Relaxed structures: Ta5AlSi2

The amount of Ge in Ta5AlSi2 was varied, by putting it in place of one Si atom in cells of 64 and 16 atoms. In each cell the atoms and the lattice relaxed.

Ta5AlSi2 (I4/mcm), relaxed in r2SCAN+rVV10 (VASP):
{"group": "I4/mcm", "cell": {"a": 6.591, "c": 11.899}, "sites": [["Al", "4a", 0, 0, 0.25], ["Si", "8h", 0.1293, 0.3707, 0], ["Ta", "4c", 0, 0, 0], ["Ta", "16l", 0.1648, 0.3352, 0.3516]]}

Ta5AlSi2 (I4/mcm), relaxed in HSE06 (our DFT code):
{"group": "I4/mcm", "cell": {"a": 6.587, "c": 11.914}, "sites": [["Al", "4a", 0, 0, 0.25], ["Si", "8h", 0.1295, 0.3705, 0], ["Ta", "4c", 0, 0, 0], ["Ta", "16l", 0.1647, 0.3353, 0.3517]]}

Ge substituting for Si in Ta5AlSi2 (I4/mcm), 6.25% Ge, relaxed in r2SCAN (our DFT code):
{"group": "Imm2", "cell": {"a": 9.335, "b": 23.828, "c": 9.338}, "sites": [["Al", "8e", 0.2498, 0.1252, 0.7495], ["Al", "8e", 0.2499, 0.1249, 0.2497], ["Ge", "2b", 0, 0.5, 0.6323], ["Si", "2a", 0, 0, 0.3715], ["Si", "2a", 0, 0, 0.6298], ["Si", "2b", 0, 0.5, 0.3689], ["Si", "4c", 0.1295, 0.5, 0.0002], ["Si", "4c", 0.1295, 0, 0.0003], ["Si", "4d", 0, 0.25, 0.8706], ["Si", "4d", 0, 0.25, 0.1291], ["Si", "8e", 0.1293, 0.25, 0.4998], ["Ta", "4c", 0.2482, 0, 0.2512], ["Ta", "4c", 0.2498, 0, 0.7501], ["Ta", "4d", 0, 0.074, 0.165], ["Ta", "4d", 0, 0.0742, 0.8357], ["Ta", "4d", 0, 0.1759, 0.3352], ["Ta", "4d", 0, 0.1759, 0.6645], ["Ta", "4d", 0, 0.324, 0.6648], ["Ta", "4d", 0, 0.3241, 0.3351], ["Ta", "4d", 0, 0.4247, 0.8391], ["Ta", "4d", 0, 0.4258, 0.1648], ["Ta", "8e", 0.1646, 0.0742, 0.5], ["Ta", "8e", 0.1647, 0.1759, 0.9997], ["Ta", "8e", 0.1647, 0.3241, 0.9997], ["Ta", "8e", 0.1657, 0.4253, 0.4983], ["Ta", "8e", 0.25, 0.2501, 0.7498]]}

Ge substituting for Si in Ta5AlSi2 (I4/mcm), 6.25% Ge, relaxed in PBEsol (our DFT code):
{"group": "Imm2", "cell": {"a": 9.301, "b": 23.717, "c": 9.304}, "sites": [["Al", "8e", 0.2498, 0.1252, 0.7495], ["Al", "8e", 0.2499, 0.1249, 0.2497], ["Ge", "2b", 0, 0.5, 0.6331], ["Si", "2a", 0, 0, 0.3708], ["Si", "2a", 0, 0, 0.6306], ["Si", "2b", 0, 0.5, 0.3682], ["Si", "4c", 0.1303, 0.5, 0.0002], ["Si", "4c", 0.1303, 0, 0.0003], ["Si", "4d", 0, 0.25, 0.8698], ["Si", "4d", 0, 0.25, 0.1299], ["Si", "8e", 0.1301, 0.25, 0.4998], ["Ta", "4c", 0.2482, 0, 0.2512], ["Ta", "4c", 0.2498, 0, 0.7502], ["Ta", "4d", 0, 0.0742, 0.1645], ["Ta", "4d", 0, 0.0743, 0.8361], ["Ta", "4d", 0, 0.1757, 0.3356], ["Ta", "4d", 0, 0.1758, 0.664], ["Ta", "4d", 0, 0.3242, 0.6643], ["Ta", "4d", 0, 0.3243, 0.3357], ["Ta", "4d", 0, 0.4245, 0.8394], ["Ta", "4d", 0, 0.4256, 0.1643], ["Ta", "8e", 0.1641, 0.0743, 0.5], ["Ta", "8e", 0.1642, 0.1757, 0.9997], ["Ta", "8e", 0.1642, 0.3243, 0.9997], ["Ta", "8e", 0.1651, 0.4252, 0.4983], ["Ta", "8e", 0.25, 0.2501, 0.7498]]}

Ge substituting for Si in Ta5AlSi2 (I4/mcm), 6.25% Ge, relaxed in HSE06 (our DFT code):
{"group": "Imm2", "cell": {"a": 9.322, "b": 23.837, "c": 9.325}, "sites": [["Al", "8e", 0.2498, 0.1252, 0.7495], ["Al", "8e", 0.25, 0.1249, 0.2497], ["Ge", "2b", 0, 0.5, 0.6322], ["Si", "2a", 0, 0, 0.3714], ["Si", "2a", 0, 0, 0.6299], ["Si", "2b", 0, 0.5, 0.3688], ["Si", "4c", 0.1296, 0.5, 0.0002], ["Si", "4c", 0.1297, 0, 0.0002], ["Si", "4d", 0, 0.25, 0.8704], ["Si", "4d", 0, 0.25, 0.1293], ["Si", "8e", 0.1295, 0.25, 0.4998], ["Ta", "4c", 0.2482, 0, 0.2512], ["Ta", "4c", 0.2498, 0, 0.7501], ["Ta", "4d", 0, 0.0741, 0.1648], ["Ta", "4d", 0, 0.0743, 0.8357], ["Ta", "4d", 0, 0.1758, 0.3353], ["Ta", "4d", 0, 0.1759, 0.6644], ["Ta", "4d", 0, 0.3241, 0.6647], ["Ta", "4d", 0, 0.3242, 0.3352], ["Ta", "4d", 0, 0.4247, 0.839], ["Ta", "4d", 0, 0.4257, 0.1647], ["Ta", "8e", 0.1645, 0.0742, 0.5001], ["Ta", "8e", 0.1647, 0.1758, 0.9997], ["Ta", "8e", 0.1647, 0.3242, 0.9997], ["Ta", "8e", 0.1656, 0.4253, 0.4984], ["Ta", "8e", 0.25, 0.2501, 0.7498]]}

Ge substituting for Si in Ta5AlSi2 (I4/mcm), 25% Ge, relaxed in r2SCAN (our DFT code):
{"group": "Fmm2", "cell": {"a": 9.35, "b": 11.924, "c": 9.369}, "sites": [["Al", "8b", 0.25, 0.25, 0.2484], ["Ge", "4a", 0, 0, 0.1323], ["Si", "4a", 0, 0, 0.8696], ["Si", "8d", 0.1298, 0, 0.5001], ["Ta", "8c", 0, 0.1477, 0.6651], ["Ta", "8c", 0, 0.1504, 0.3391], ["Ta", "8d", 0.2483, 0, 0.751], ["Ta", "16e", 0.1658, 0.1493, 0.9977]]}

Ge substituting for Si in Ta5AlSi2 (I4/mcm), 25% Ge, relaxed in PBEsol (our DFT code):
{"group": "Fmm2", "cell": {"a": 9.315, "b": 11.87, "c": 9.332}, "sites": [["Al", "8b", 0.25, 0.25, 0.2484], ["Ge", "4a", 0, 0, 0.1331], ["Si", "4a", 0, 0, 0.8689], ["Si", "8d", 0.1306, 0, 0.5001], ["Ta", "8c", 0, 0.1481, 0.6646], ["Ta", "8c", 0, 0.1507, 0.3395], ["Ta", "8d", 0.2483, 0, 0.751], ["Ta", "16e", 0.1651, 0.1496, 0.9977]]}

Ge substituting for Si in Ta5AlSi2 (I4/mcm), 25% Ge, relaxed in r2SCAN+rVV10 (VASP):
{"group": "Fmm2", "cell": {"a": 9.342, "b": 11.914, "c": 9.363}, "sites": [["Al", "8b", 0.25, 0.25, 0.2483], ["Ge", "4a", 0, 0, 0.1326], ["Si", "4a", 0, 0, 0.8695], ["Si", "8d", 0.1298, 0, 0.5001], ["Ta", "8c", 0, 0.1479, 0.665], ["Ta", "8c", 0, 0.1507, 0.3393], ["Ta", "8d", 0.2482, 0, 0.7511], ["Ta", "16e", 0.1658, 0.1495, 0.9976]]}

Ge substituting for Si in Ta5AlSi2 (I4/mcm), 25% Ge, relaxed in HSE06 (our DFT code):
{"group": "Fmm2", "cell": {"a": 9.338, "b": 11.926, "c": 9.356}, "sites": [["Al", "8b", 0.25, 0.25, 0.2485], ["Ge", "4a", 0, 0, 0.1322], ["Si", "4a", 0, 0, 0.8695], ["Si", "8d", 0.13, 0, 0.5001], ["Ta", "8c", 0, 0.1478, 0.6649], ["Ta", "8c", 0, 0.1504, 0.339], ["Ta", "8d", 0.2483, 0, 0.751], ["Ta", "16e", 0.1658, 0.1494, 0.9978]]}
